Relaxed structures from a DFT study of a Si vacancy near the interface of SiO2 on Si(001) under 1.5% biaxial compression

They can include metastable forms and reference structures, such as a clean host or a free molecule. Learned potentials proposed many of the starting structures, and made any amorphous part.

A periodic cell (H6O69Si132, charge -2), relaxed in r2SCAN:
207
Lattice="10.7253 0 0 0 10.7253 0 0.5164 0.1638 30.357" pbc="T T T"
O 2.74 8.097 0.147
O 8.156 2.696 0.243
Si 1.593 7.016 0.637
Si 3.857 9.208 0.646
Si 4.332 4.062 0.664
Si 1.247 1.348 0.764
Si 7.119 1.549 0.822
Si 9.262 3.765 0.845
Si 7.295 7.307 0.828
Si 8.976 9.009 0.833
Si 2.736 5.342 1.885
Si 2.775 0.082 1.998
Si 8.177 5.478 2.021
Si 0.074 8.116 2.036
Si 5.441 8.12 2.02
Si 5.577 2.755 2.115
Si 10.711 2.623 2.239
Si 8.157 10.734 2.201
Si 4.082 6.69 3.348
Si 4.136 1.401 3.396
Si 1.42 4.07 3.406
Si 1.42 9.477 3.407
Si 6.859 4.141 3.47
Si 9.542 6.726 3.46
Si 6.707 9.447 3.49
Si 9.442 1.331 3.647
Si 5.418 0.075 4.846
Si 2.779 2.734 4.773
Si 5.433 5.421 4.796
Si 2.721 8.057 4.763
Si 8.127 8.075 4.793
Si 8.142 2.808 4.918
Si 0.12 5.401 4.866
Si 0.126 10.73 4.897
Si 4.074 9.405 6.148
Si 1.447 1.413 6.2
Si 6.777 1.416 6.201
Si 4.096 4.077 6.176
Si 6.795 6.724 6.184
Si 9.491 9.382 6.208
Si 9.466 4.173 6.324
Si 1.357 6.799 6.274
Si 5.465 8.1 7.517
Si 2.767 10.745 7.539
Si 8.131 10.75 7.524
Si 5.449 2.74 7.556
Si 10.819 2.741 7.588
Si 2.761 5.428 7.56
Si 8.172 5.615 7.747
Si 10.609 8.011 7.747
Si 4.157 1.329 8.884
Si 9.506 1.324 8.93
Si 6.845 4.052 8.895
Si 4.173 6.721 8.924
Si 7.024 9.195 8.872
Si 1.427 9.373 8.879
Si 1.373 4.141 8.953
Si 8.859 7.35 9.582
Si 5.574 10.653 10.185
Si 2.803 2.713 10.26
Si 8.177 2.691 10.292
Si 5.543 5.37 10.296
Si 10.657 5.55 10.29
Si 2.789 8.045 10.274
Si 10.855 10.681 10.296
Si 7.12 6.703 11.418
Si 9.489 9.082 11.359
Si 1.529 1.301 11.613
Si 6.823 1.294 11.622
Si 4.217 3.988 11.635
Si 1.504 6.612 11.646
Si 4.205 9.385 11.594
Si 9.583 3.998 11.667
Si 5.657 8.007 12.795
Si 8.174 10.506 12.778
Si 10.827 7.949 12.922
Si 10.94 2.615 12.99
Si 2.918 5.315 13.019
Si 8.208 5.328 13.004
Si 2.875 10.716 13.024
Si 5.519 2.663 13.074
Si 9.494 1.158 14.118
Si 1.468 9.255 14.221
Si 4.343 6.742 14.262
Si 6.843 9.316 14.323
Si 1.584 3.949 14.375
Si 6.904 4.039 14.439
Si 9.545 6.651 14.418
Si 4.174 1.338 14.492
Si 10.779 10.523 15.516
Si 8.286 2.538 15.587
Si 2.86 8.001 15.584
Si 10.96 5.296 15.713
Si 5.751 5.622 15.784
Si 8.177 8.018 15.772
Si 5.553 10.677 15.77
Si 3.047 2.87 15.909
O 1.085 0.828 16.272
Si 9.957 3.557 16.867
Si 7.191 1.091 17.047
Si 4.213 4.518 17.008
Si 1.817 6.448 16.994
Si 3.974 9.448 17.007
Si 9.312 9.556 17.047
Si 0.828 1.963 17.392
O 2.353 2.531 17.43
Si 6.852 6.989 17.434
O 3.016 5.495 17.575
O 8.266 10.703 17.605
H 3.058 10.393 17.705
H 9.48 3.904 18.216
O 4.976 3.949 18.338
O 1.156 7.12 18.333
O 6.68 1.92 18.371
O 9.866 8.832 18.424
Si 5.295 8.374 18.556
O 11.017 1.21 18.731
Si 6.253 3.31 19.066
O 9.513 6.264 19.147
Si 10.538 7.526 19.109
O 7.504 4.341 19.167
Si 7.923 5.912 19.319
O 5.887 9.649 19.454
O 4.648 7.373 19.715
Si 10.729 1.214 20.307
O 5.785 3.017 20.577
O 10.963 7.946 20.621
O 9.148 1.15 20.715
O 0.617 2.57 20.904
O 7.664 6.255 20.919
Si 5.524 10.223 20.924
O 0.695 10.598 20.913
O 4.51 0.755 20.974
O 3.197 2.987 21.241
Si 4.462 7.504 21.317
Si 4.635 2.303 21.438
Si 10.783 9.252 21.546
O 6.88 10.735 21.622
O 2.948 7.118 21.727
Si 8.452 0.195 21.832
Si 1.717 3.274 21.833
O 1.453 4.885 21.77
O 4.814 9.025 21.757
O 9.187 9.48 21.763
O 5.424 6.511 22.148
Si 6.942 6.012 22.349
Si 2.257 5.981 22.637
O 6.941 4.457 22.825
O 5.13 2.471 22.979
O 0.767 9.046 22.975
O 8.67 0.815 23.308
O 1.508 2.658 23.313
O 3.403 5.148 23.42
O 7.596 6.867 23.569
Si 6.145 3.433 23.803
O 1.332 6.639 23.781
H 1.95 3.051 24.072
Si 0.643 8.032 24.217
O 9.839 7.721 24.546
O 7.161 2.502 24.635
Si 8.005 1.132 24.739
O 5.315 4.29 24.902
Si 3.88 5.018 24.949
Si 8.419 7.108 24.942
O 7.045 10.626 25.203
O 1.333 8.69 25.497
O 2.741 4.087 25.637
O 3.99 6.466 25.638
O 8.588 5.704 25.744
O 9.214 1.359 25.783
O 7.74 8.184 25.947
O 5.252 8.767 26.072
Si 6.734 9.417 26.241
H 2.804 10.552 26.339
O 0.728 2.646 26.486
Si 4.398 7.562 26.759
Si 2.051 9.373 26.773
Si 9.959 2.189 26.946
Si 2.011 3.502 26.958
O 9.129 3.548 27.245
Si 8.808 5.137 27.25
O 3.067 8.243 27.37
O 3.053 2.528 27.706
O 5.171 4.119 27.74
O 6.865 10.017 27.744
O 1.632 4.734 27.921
O 10.04 5.961 27.93
O 5.249 6.785 27.896
O 0.947 9.812 27.863
O 5.343 1.423 28.049
O 7.464 5.367 28.102
O 10.089 1.198 28.214
Si 4.508 2.766 28.367
Si 5.895 5.404 28.447
Si 6.082 0.204 28.839
Si 0.548 5.472 28.877
Si 10.795 10.646 28.938
O 1.303 6.674 29.634
O 9.712 9.647 29.602
O 5.001 10.012 29.615
H 7.542 7.248 29.743
O 7.112 0.88 29.866
O 10.676 4.4 29.912
O 4.393 3.041 29.951
O 5.667 5.298 30.047
O 0.983 0.431 30.154
H 2.278 2.536 30.206

A periodic cell (H6O69Si132, charge -2), relaxed in r2SCAN:
207
Lattice="10.7253 0 0 0 10.7253 0 0.5164 0.1638 30.357" pbc="T T T"
O 2.811 8.028 0.148
O 8.219 2.627 0.247
Si 1.665 6.949 0.64
Si 3.927 9.14 0.648
Si 4.411 4.001 0.655
Si 1.322 1.271 0.764
Si 7.18 1.481 0.824
Si 9.328 3.692 0.847
Si 7.388 7.218 0.829
Si 9.058 8.931 0.832
Si 2.818 5.272 1.871
Si 8.247 5.385 2.045
Si 5.533 8.049 1.999
Si 2.848 10.728 2.013
Si 5.641 2.681 2.122
Si 0.164 8.05 2.05
Si 0.057 2.543 2.226
Si 8.218 10.644 2.185
Si 4.197 6.605 3.318
Si 4.22 1.314 3.42
Si 1.51 3.981 3.374
Si 1.533 9.386 3.44
Si 6.942 4.021 3.503
Si 9.612 6.66 3.452
Si 6.771 9.376 3.499
Si 9.529 1.213 3.611
Si 2.855 2.656 4.773
Si 0.209 5.314 4.806
Si 5.516 5.334 4.794
Si 2.921 7.995 4.763
Si 8.195 8.005 4.792
Si 8.197 2.597 4.92
Si 0.211 10.648 4.895
Si 5.501 10.714 4.899
Si 1.552 6.675 6.145
Si 1.549 1.31 6.201
Si 4.198 3.972 6.175
Si 9.585 3.976 6.188
Si 6.835 6.679 6.179
Si 9.533 9.343 6.202
Si 6.891 1.215 6.334
Si 4.268 9.286 6.276
Si 2.864 5.347 7.538
Si 8.216 5.343 7.509
Si 0.152 7.977 7.51
Si 0.175 2.641 7.564
Si 5.529 2.636 7.579
Si 2.87 10.665 7.564
Si 5.737 8.058 7.74
Si 8.176 10.48 7.756
Si 4.257 1.231 8.943
Si 9.51 1.315 8.907
Si 1.469 4.046 8.898
Si 6.849 4.04 8.915
Si 4.189 6.718 8.9
Si 9.31 6.903 8.86
Si 1.439 9.372 8.901
Si 7.534 8.728 9.566
Si 10.749 5.455 10.189
Si 2.855 2.664 10.261
Si 8.155 2.674 10.292
Si 5.519 5.403 10.293
Si 2.81 8.068 10.269
Si 5.686 10.559 10.287
Si 10.824 10.713 10.296
Si 6.868 6.965 11.412
Si 9.218 9.362 11.368
Si 1.459 1.371 11.612
Si 4.154 4.059 11.636
Si 9.485 4.094 11.614
Si 1.409 6.715 11.59
Si 4.114 9.488 11.636
Si 6.724 1.393 11.676
Si 10.632 8.042 12.794
Si 8.111 5.514 12.889
Si 5.465 8.103 12.907
Si 8.077 10.709 12.92
Si 2.761 0.079 13.048
Si 10.849 2.729 12.954
Si 2.808 5.409 12.983
Si 5.427 2.773 13.109
Si 9.418 1.345 14.193
Si 1.295 9.335 14.153
Si 1.507 4.027 14.345
Si 4.174 6.824 14.316
Si 6.829 4.198 14.385
Si 9.452 6.744 14.378
Si 6.737 9.41 14.367
Si 4.088 1.412 14.509
Si 10.682 10.631 15.51
Si 8.171 2.704 15.623
Si 2.689 8.114 15.578
Si 10.872 5.369 15.669
Si 5.654 5.717 15.775
Si 8.097 8.1 15.771
Si 5.439 10.751 15.815
Si 2.964 2.955 15.898
O 1.043 0.861 16.294
Si 9.89 3.648 16.88
Si 7.085 1.186 17.049
Si 4.13 4.597 16.998
Si 1.715 6.526 16.967
Si 3.848 9.512 17.035
Si 9.224 9.651 17.04
Si 0.754 2.025 17.381
O 2.265 2.627 17.418
Si 6.766 7.066 17.418
O 2.933 5.591 17.54
O 8.18 10.805 17.587
H 2.96 10.447 17.78
O 4.873 4.024 18.339
H 9.513 4.027 18.254
O 1.055 7.179 18.311
O 6.572 1.984 18.39
O 9.792 8.929 18.416
Si 5.212 8.422 18.555
O 10.945 1.29 18.73
Si 6.155 3.386 19.063
O 7.42 4.403 19.124
O 9.415 6.354 19.115
Si 10.449 7.606 19.088
Si 7.835 5.974 19.297
O 5.813 9.701 19.441
O 4.634 7.399 19.735
Si 10.671 1.266 20.307
O 5.701 3.111 20.582
O 10.903 7.999 20.597
O 9.093 1.189 20.718
O 0.555 2.615 20.92
O 7.605 6.279 20.907
Si 5.478 10.268 20.919
O 0.646 10.647 20.898
O 4.477 0.807 20.97
O 3.136 3.004 21.285
Si 4.447 7.538 21.338
Si 4.588 2.349 21.451
Si 10.745 9.296 21.535
O 6.84 10.762 21.617
O 2.935 7.136 21.735
Si 8.409 0.227 21.836
O 1.414 4.92 21.78
O 4.77 9.072 21.759
O 9.151 9.516 21.77
Si 1.654 3.307 21.857
O 5.416 6.572 22.198
Si 6.928 6.033 22.358
Si 2.239 6.002 22.644
O 6.923 4.474 22.827
O 0.757 9.076 22.946
O 5.115 2.49 22.984
O 8.635 0.84 23.311
O 1.419 2.703 23.339
O 3.379 5.156 23.422
O 7.647 6.862 23.56
Si 6.136 3.444 23.808
O 1.321 6.67 23.786
H 1.892 3.073 24.092
Si 0.659 8.08 24.204
O 9.858 7.789 24.572
O 7.138 2.506 24.653
Si 7.986 1.136 24.753
O 5.311 4.31 24.902
Si 3.865 5.012 24.947
Si 8.459 7.112 24.937
O 7.04 10.615 25.212
O 1.4 8.747 25.45
O 2.746 4.05 25.628
O 8.671 5.706 25.729
O 3.965 6.452 25.653
O 9.203 1.352 25.793
O 7.738 8.155 25.943
O 5.258 8.741 26.088
Si 6.742 9.392 26.242
H 2.872 10.56 26.383
O 0.755 2.589 26.5
Si 4.399 7.538 26.774
Si 2.09 9.382 26.765
Si 9.974 2.162 26.955
Si 2.037 3.458 26.956
O 9.17 3.539 27.244
Si 8.854 5.13 27.238
O 3.071 8.23 27.379
O 3.093 2.496 27.703
O 5.214 4.078 27.728
O 6.901 9.974 27.746
O 0.953 9.803 27.824
O 1.658 4.694 27.913
O 5.245 6.746 27.905
O 5.382 1.376 28.035
O 10.075 5.94 27.953
O 7.488 5.367 28.051
O 10.092 1.168 28.225
Si 4.555 2.724 28.354
Si 5.928 5.37 28.431
Si 6.12 0.164 28.838
Si 0.588 5.43 28.883
Si 10.825 10.617 28.93
O 1.358 6.619 29.644
O 9.771 9.597 29.607
O 5.043 9.97 29.617
H 7.642 7.152 29.745
O 7.153 0.837 29.861
O 4.465 2.986 29.942
O 10.725 4.345 29.909
O 5.74 5.24 30.036
O 1.047 0.39 30.126
H 2.382 2.463 30.229

A periodic cell (H6O69Si132, charge -1, net moment 1 μB), relaxed in r2SCAN:
207
Lattice="10.7253 0 0 0 10.7253 0 0.5164 0.1638 30.357" pbc="T T T"
O 2.775 8.068 0.135
O 8.189 2.668 0.229
Si 4.363 4.034 0.627
Si 1.626 6.986 0.606
Si 3.892 9.182 0.618
Si 1.276 1.306 0.727
Si 7.146 1.52 0.79
Si 9.299 3.735 0.817
Si 7.333 7.263 0.797
Si 9.005 8.966 0.795
Si 2.774 5.311 1.849
Si 2.811 0.053 1.971
Si 8.212 5.439 1.999
Si 0.109 8.085 2.007
Si 5.487 8.092 1.98
Si 5.603 2.723 2.084
Si 10.757 2.593 2.199
Si 8.183 10.688 2.156
Si 4.141 6.652 3.291
Si 4.169 1.371 3.376
Si 1.472 4.027 3.363
Si 6.894 4.095 3.439
Si 9.582 6.691 3.427
Si 1.467 9.439 3.374
Si 6.731 9.425 3.467
Si 9.49 1.27 3.577
Si 2.818 8.033 4.702
Si 8.16 8.046 4.749
Si 5.445 0.051 4.842
Si 2.817 2.701 4.76
Si 8.171 2.711 4.846
Si 0.175 5.352 4.809
Si 5.463 5.374 4.755
Si 0.179 10.706 4.852
Si 6.81 6.702 6.122
Si 9.517 9.377 6.142
Si 1.495 1.364 6.185
Si 6.809 1.38 6.205
Si 4.148 4.034 6.161
Si 9.549 4.027 6.202
Si 1.501 6.72 6.159
Si 4.119 9.375 6.159
Si 8.169 5.401 7.525
Si 10.819 8.03 7.528
Si 5.523 8.061 7.53
Si 8.181 10.716 7.526
Si 0.136 2.669 7.585
Si 5.488 2.723 7.575
Si 2.84 5.395 7.56
Si 2.789 10.708 7.561
Si 4.188 1.303 8.898
Si 1.443 4.077 8.914
Si 6.848 4.073 8.94
Si 4.207 6.726 8.949
Si 9.269 6.944 8.904
Si 7.073 9.18 8.894
Si 1.409 9.378 8.928
Si 9.51 1.301 8.953
Si 10.724 5.48 10.246
Si 5.603 10.633 10.244
Si 2.832 2.69 10.303
Si 8.166 2.684 10.304
Si 2.798 8.058 10.285
Si 5.661 5.516 10.36
Si 10.703 10.567 10.362
Si 9.161 9.038 11.529
Si 1.44 1.282 11.597
Si 4.239 4.079 11.628
Si 1.447 6.679 11.639
Si 7.154 6.981 11.606
Si 4.165 9.42 11.638
Si 6.79 1.339 11.671
Si 9.519 4.053 11.663
Si 10.723 7.967 12.939
Si 5.554 8.078 12.943
Si 8.095 10.607 12.938
Si 10.893 2.663 12.974
Si 2.866 5.364 13.01
Si 8.183 5.408 13.044
Si 2.808 10.758 13.04
Si 5.476 2.726 13.1
Si 9.45 1.266 14.191
Si 1.389 9.285 14.218
Si 4.239 6.783 14.333
Si 1.545 3.981 14.364
Si 6.761 9.388 14.443
Si 4.127 1.378 14.503
Si 6.869 4.099 14.462
Si 9.525 6.67 14.493
Si 10.733 10.579 15.529
Si 2.764 8.055 15.632
Si 8.231 2.615 15.664
Si 10.941 5.299 15.751
Si 5.702 5.668 15.804
Si 8.139 8.057 15.817
Si 3.008 2.914 15.907
Si 5.462 10.741 15.862
O 1.083 0.845 16.276
Si 9.937 3.58 16.93
Si 4.181 4.545 17.026
Si 1.78 6.471 17.033
Si 7.137 1.133 17.103
Si 3.884 9.487 17.073
Si 9.281 9.601 17.076
Si 0.811 1.971 17.407
O 2.323 2.573 17.427
Si 6.803 7.026 17.452
O 2.999 5.536 17.596
O 8.222 10.738 17.621
H 2.963 10.397 17.807
O 4.94 3.948 18.339
H 9.532 3.948 18.297
O 6.654 1.935 18.445
O 1.116 7.129 18.369
O 9.861 8.883 18.441
Si 5.249 8.4 18.582
O 11.011 1.199 18.734
Si 6.216 3.342 19.099
O 9.46 6.315 19.142
Si 10.502 7.563 19.135
O 7.47 4.372 19.151
Si 7.879 5.942 19.328
O 5.856 9.677 19.459
O 4.641 7.385 19.743
Si 10.716 1.226 20.312
O 5.744 3.087 20.611
O 10.93 7.97 20.644
O 9.134 1.16 20.707
O 0.595 2.596 20.881
O 7.625 6.269 20.924
Si 5.508 10.252 20.935
O 0.686 10.62 20.933
O 4.505 0.791 20.977
O 3.167 2.996 21.271
Si 4.451 7.528 21.347
Si 4.611 2.332 21.464
Si 10.772 9.277 21.573
O 6.87 10.753 21.624
O 2.934 7.143 21.741
Si 8.44 0.221 21.84
Si 1.68 3.298 21.832
O 1.434 4.91 21.751
O 4.797 9.056 21.769
O 9.179 9.507 21.796
O 5.412 6.543 22.188
Si 6.927 6.022 22.366
Si 2.241 5.993 22.633
O 6.932 4.466 22.838
O 5.118 2.481 23.003
O 0.774 9.063 22.989
O 8.654 0.864 23.304
O 1.432 2.694 23.311
O 3.387 5.152 23.408
O 7.616 6.872 23.567
Si 6.138 3.443 23.82
O 1.316 6.639 23.782
H 1.9 3.063 24.067
Si 0.652 8.041 24.224
O 9.847 7.75 24.566
Si 7.992 1.141 24.743
O 7.142 2.511 24.667
O 5.31 4.317 24.906
Si 3.864 5.021 24.936
Si 8.436 7.108 24.94
O 7.045 10.614 25.184
O 1.367 8.684 25.498
O 2.738 4.065 25.612
O 3.954 6.463 25.642
O 8.618 5.696 25.729
O 9.199 1.344 25.796
O 7.74 8.165 25.951
O 5.255 8.753 26.055
Si 6.737 9.402 26.219
H 2.832 10.557 26.336
O 0.736 2.614 26.477
Si 4.399 7.555 26.751
Si 2.079 9.376 26.767
Si 9.964 2.174 26.943
Si 2.018 3.478 26.933
O 9.152 3.542 27.247
Si 8.827 5.129 27.233
O 3.089 8.253 27.386
O 3.066 2.51 27.686
O 5.185 4.103 27.722
O 6.878 9.999 27.724
O 1.644 4.713 27.896
O 10.052 5.955 27.928
O 5.257 6.771 27.881
O 0.969 9.815 27.852
O 5.359 1.407 28.024
O 7.478 5.358 28.08
O 10.099 1.19 28.222
Si 4.522 2.749 28.337
Si 5.91 5.39 28.418
Si 6.099 0.19 28.809
Si 0.569 5.455 28.85
Si 10.801 10.627 28.922
O 1.333 6.651 29.613
O 9.723 9.608 29.571
O 5.022 10 29.597
H 7.579 7.198 29.716
O 7.131 0.862 29.839
O 4.41 3.015 29.928
O 10.711 4.382 29.896
O 5.694 5.276 30.025
H 2.305 2.467 30.142
O 0.969 0.38 30.172

A periodic cell (H6O69Si132, charge -1, net moment 1 μB), relaxed in r2SCAN:
207
Lattice="10.7253 0 0 0 10.7253 0 0.5164 0.1638 30.357" pbc="T T T"
O 2.748 8.095 0.161
O 8.163 2.696 0.255
Si 1.601 7.012 0.64
Si 3.864 9.208 0.649
Si 4.342 4.062 0.657
Si 1.252 1.344 0.762
Si 7.123 1.548 0.825
Si 9.272 3.762 0.849
Si 7.305 7.307 0.827
Si 8.985 9.011 0.832
Si 2.751 5.341 1.891
Si 2.778 0.08 2.003
Si 8.186 5.479 2.023
Si 0.08 8.115 2.037
Si 5.452 8.121 2.021
Si 5.583 2.759 2.119
Si 10.72 2.615 2.245
Si 8.164 10.734 2.205
Si 4.145 1.4 3.395
Si 1.431 4.066 3.402
Si 4.099 6.692 3.353
Si 1.42 9.477 3.41
Si 6.865 4.149 3.472
Si 9.549 6.727 3.462
Si 6.717 9.445 3.494
Si 9.448 1.326 3.654
Si 5.43 0.073 4.845
Si 2.789 2.732 4.77
Si 5.453 5.431 4.812
Si 2.735 8.061 4.756
Si 8.136 8.074 4.799
Si 8.146 2.811 4.915
Si 0.13 5.4 4.858
Si 0.123 10.717 4.911
Si 4.086 9.405 6.145
Si 1.454 1.406 6.189
Si 6.786 1.415 6.198
Si 4.112 4.075 6.168
Si 6.817 6.742 6.213
Si 9.486 9.367 6.236
Si 9.485 4.167 6.315
Si 1.385 6.785 6.257
Si 8.152 0.047 7.54
Si 5.453 8.092 7.539
Si 2.779 10.749 7.528
Si 5.456 2.74 7.55
Si 10.83 2.732 7.576
Si 2.78 5.424 7.552
Si 10.679 8.02 7.742
Si 8.169 5.569 7.755
Si 9.518 1.344 8.94
Si 4.109 1.384 8.878
Si 6.833 4.038 8.918
Si 1.401 4.119 8.928
Si 4.164 6.714 8.939
Si 1.456 9.393 8.893
Si 6.817 9.421 8.874
Si 9.149 7.101 9.518
Si 5.463 10.764 10.245
Si 2.785 2.731 10.276
Si 8.173 2.687 10.304
Si 5.524 5.359 10.303
Si 10.75 5.455 10.329
Si 2.796 8.052 10.285
Si 10.871 10.703 10.29
Si 9.495 9.082 11.269
Si 7.113 6.69 11.37
Si 1.529 1.308 11.627
Si 6.812 1.318 11.65
Si 4.206 3.986 11.648
Si 4.185 9.39 11.626
Si 9.566 3.979 11.695
Si 1.525 6.627 11.669
Si 8.159 10.476 12.738
Si 5.667 7.998 12.776
Si 10.796 7.951 12.893
Si 10.934 2.607 13.007
Si 2.918 5.313 13.037
Si 8.189 5.338 12.994
Si 2.855 10.717 13.048
Si 5.506 2.675 13.098
Si 9.479 1.132 14.096
Si 1.438 9.251 14.215
Si 4.348 6.744 14.261
Si 6.843 9.305 14.311
Si 1.577 3.948 14.387
Si 6.894 4.049 14.446
Si 9.529 6.656 14.408
Si 4.164 1.338 14.506
Si 10.761 10.521 15.52
Si 8.276 2.523 15.562
Si 2.847 7.999 15.566
Si 10.942 5.298 15.704
Si 5.745 5.628 15.796
Si 8.171 8.021 15.772
Si 5.548 10.666 15.759
Si 3.04 2.868 15.924
O 1.067 0.844 16.247
Si 9.939 3.551 16.848
Si 7.177 1.092 17.037
Si 4.202 4.522 17.019
Si 1.801 6.453 16.986
Si 3.962 9.443 16.994
Si 9.299 9.561 17.056
Si 0.811 1.961 17.39
O 2.337 2.527 17.433
Si 6.848 6.995 17.439
O 2.997 5.498 17.566
O 8.249 10.707 17.6
H 3.046 10.404 17.67
H 9.427 3.899 18.181
O 6.661 1.938 18.341
O 1.142 7.14 18.313
O 4.964 3.968 18.351
O 9.846 8.833 18.426
Si 5.28 8.378 18.557
O 10.992 1.199 18.716
Si 6.243 3.315 19.069
O 9.511 6.261 19.136
Si 10.53 7.53 19.11
O 7.496 4.345 19.162
Si 7.923 5.912 19.327
O 5.864 9.66 19.441
O 4.639 7.372 19.708
Si 10.727 1.213 20.301
O 5.788 3.001 20.575
O 10.961 7.947 20.616
O 9.15 1.156 20.718
O 0.631 2.571 20.872
O 7.67 6.257 20.921
Si 5.518 10.224 20.923
O 0.697 10.597 20.9
O 4.501 0.752 20.983
O 3.203 2.996 21.236
Si 4.458 7.498 21.316
Si 4.633 2.3 21.444
Si 10.785 9.255 21.545
O 6.882 10.734 21.604
O 2.945 7.116 21.724
Si 8.451 0.196 21.832
Si 1.718 3.275 21.82
O 1.45 4.885 21.764
O 4.819 9.018 21.752
O 9.189 9.482 21.757
O 5.423 6.501 22.136
Si 6.941 6.008 22.352
Si 2.253 5.98 22.636
O 6.943 4.453 22.822
O 5.132 2.47 22.981
O 0.77 9.049 22.971
O 8.662 0.809 23.309
O 1.497 2.648 23.294
O 3.399 5.148 23.42
O 7.588 6.865 23.574
Si 6.147 3.432 23.805
O 1.327 6.64 23.778
H 1.935 3.039 24.058
Si 0.64 8.034 24.212
O 9.833 7.728 24.536
O 7.163 2.504 24.64
Si 8.005 1.133 24.743
O 5.317 4.292 24.901
Si 3.881 5.019 24.947
Si 8.419 7.11 24.942
O 7.046 10.629 25.215
O 1.326 8.689 25.497
O 2.745 4.088 25.642
O 3.996 6.466 25.637
O 8.599 5.707 25.747
O 9.217 1.36 25.785
O 7.74 8.181 25.952
O 5.252 8.771 26.083
Si 6.737 9.415 26.246
H 2.802 10.551 26.338
O 0.732 2.646 26.49
Si 4.397 7.562 26.76
Si 2.05 9.37 26.769
Si 9.961 2.191 26.945
Si 2.017 3.5 26.958
O 9.133 3.55 27.253
Si 8.813 5.139 27.252
O 3.064 8.24 27.371
O 3.057 2.526 27.712
O 5.177 4.118 27.746
O 6.871 10.011 27.754
O 1.639 4.728 27.932
O 10.043 5.958 27.944
O 5.245 6.786 27.903
O 0.95 9.809 27.867
O 5.352 1.423 28.057
O 7.469 5.374 28.106
O 10.092 1.202 28.219
Si 4.513 2.765 28.366
Si 5.899 5.407 28.444
Si 6.089 0.203 28.841
Si 0.555 5.467 28.88
Si 10.799 10.648 28.934
O 1.311 6.668 29.646
O 9.717 9.652 29.609
O 5.006 10.016 29.626
H 7.55 7.245 29.745
O 7.114 0.875 29.879
O 10.69 4.399 29.927
O 4.399 3.039 29.956
O 5.675 5.301 30.051
O 0.987 0.428 30.159
H 2.288 2.538 30.216
